Relaxed structures: CoAl(110) on TaC(001) (rock salt structure)

The metal film is strained to fit the substrate, and the learned potential PET-MAD placed it. DFT then relaxed the substrate's upper half and the film's two nearest planes, with the rest of the film rigid.

The substrate's slab alone (36 C and 36 Ta atoms), relaxed in r2SCAN+rVV10:
72
Lattice="3.1496 6.2993 0 -12.5986 3.1496 0 0 0 26.1108" pbc="T T F"
C -4.726 1.574 5.5
C -1.576 1.574 5.5
C -11.025 4.723 5.5
C -7.875 4.723 5.5
C -4.726 4.723 5.5
C -1.576 4.723 5.5
C 1.574 4.723 5.5
C -7.875 7.873 5.5
C -4.726 7.873 5.5
Ta -9.45 3.149 5.703
Ta -6.3 3.149 5.703
Ta -3.15 3.149 5.703
Ta -0.001 3.149 5.703
Ta -9.45 6.298 5.703
Ta -6.3 6.298 5.703
Ta -3.15 6.298 5.703
Ta -0.001 6.298 5.703
Ta 3.149 6.298 5.703
C 0 0 7.799
Ta -4.724 1.575 7.799
Ta -1.575 1.575 7.799
C -9.449 3.15 7.799
C -6.299 3.15 7.799
C -3.15 3.15 7.799
C 0 3.15 7.799
Ta -11.024 4.724 7.799
Ta -7.874 4.724 7.799
Ta -4.724 4.724 7.799
Ta -1.575 4.724 7.799
Ta 1.575 4.724 7.799
C -9.449 6.299 7.799
C -6.299 6.299 7.799
C -3.15 6.299 7.799
C 0 6.299 7.799
Ta -7.874 7.874 7.799
Ta -4.724 7.874 7.799
Ta -12.597 3.149 9.945
Ta -9.447 3.149 9.945
Ta -6.298 3.149 9.945
Ta -3.148 3.149 9.945
Ta 0.001 3.149 9.945
Ta -9.447 6.298 9.945
Ta -6.298 6.298 9.945
Ta -3.148 6.298 9.945
Ta 0.001 6.298 9.945
C -4.723 1.574 10.059
C -1.573 1.574 10.059
C -11.023 4.724 10.059
C -7.873 4.724 10.059
C -4.723 4.724 10.059
C -1.573 4.724 10.059
C 1.576 4.724 10.059
C -7.873 7.873 10.059
C -4.723 7.873 10.059
Ta -4.723 1.574 12.11
Ta -1.573 1.574 12.11
Ta -11.023 4.724 12.11
Ta -7.873 4.724 12.11
Ta -4.723 4.724 12.11
Ta -1.574 4.724 12.11
Ta 1.576 4.724 12.11
Ta -7.873 7.873 12.11
Ta -4.723 7.873 12.11
C -12.597 3.149 12.297
C -9.448 3.149 12.297
C -6.298 3.149 12.297
C -3.148 3.149 12.297
C 0.001 3.149 12.297
C -9.448 6.298 12.297
C -6.298 6.298 12.297
C -3.148 6.298 12.297
C 0.001 6.298 12.297

The strained film alone (32 Al and 32 Co atoms), relaxed in r2SCAN+rVV10:
64
Lattice="3.1496 6.2993 0 -12.5986 3.1496 0 0 0 26.1108" pbc="T T F"
Al -2.977 1.211 14.414
Al 0.96 1.998 14.414
Al -7.308 3.18 14.414
Al -3.371 3.967 14.414
Al 0.566 4.754 14.414
Al -7.702 5.936 14.414
Al -3.765 6.723 14.414
Al -8.095 8.691 14.414
Co -0.812 0.226 14.582
Co -5.142 2.194 14.582
Co -1.205 2.982 14.582
Co -9.473 4.163 14.582
Co -5.536 4.95 14.582
Co -1.599 5.738 14.582
Co -9.867 6.919 14.582
Co -5.93 7.706 14.582
Al -1.009 1.605 16.487
Co -7.111 1.801 16.519
Co -3.174 2.588 16.519
Al -9.277 2.786 16.487
Co 0.763 3.376 16.519
Al -5.339 3.573 16.487
Co -11.442 3.769 16.519
Al -1.402 4.361 16.487
Co -7.505 4.557 16.519
Al 2.535 5.148 16.487
Co -3.568 5.344 16.519
Al -9.67 5.542 16.487
Co 0.369 6.132 16.519
Al -5.733 6.329 16.487
Al -1.796 7.117 16.487
Co -7.898 7.313 16.519
Co -0.811 0.227 18.485
Al -2.977 1.211 18.485
Al 0.96 1.998 18.485
Co -5.142 2.195 18.485
Co -1.205 2.983 18.485
Al -7.308 3.179 18.485
Al -3.37 3.967 18.485
Co -9.473 4.164 18.485
Al 0.567 4.754 18.485
Co -5.536 4.951 18.485
Co -1.599 5.739 18.485
Al -7.701 5.935 18.485
Al -3.764 6.723 18.485
Co -9.867 6.92 18.485
Co -5.929 7.707 18.485
Al -8.095 8.691 18.485
Al -1.008 1.605 20.477
Co -7.111 1.801 20.477
Co -3.174 2.589 20.477
Al -9.276 2.786 20.477
Co 0.763 3.376 20.477
Al -5.339 3.573 20.477
Co -11.441 3.77 20.477
Al -1.402 4.361 20.477
Co -7.504 4.557 20.477
Al 2.535 5.148 20.477
Co -3.567 5.345 20.477
Al -9.67 5.542 20.477
Co 0.37 6.132 20.477
Al -5.733 6.329 20.477
Al -1.796 7.116 20.477
Co -7.898 7.313 20.477
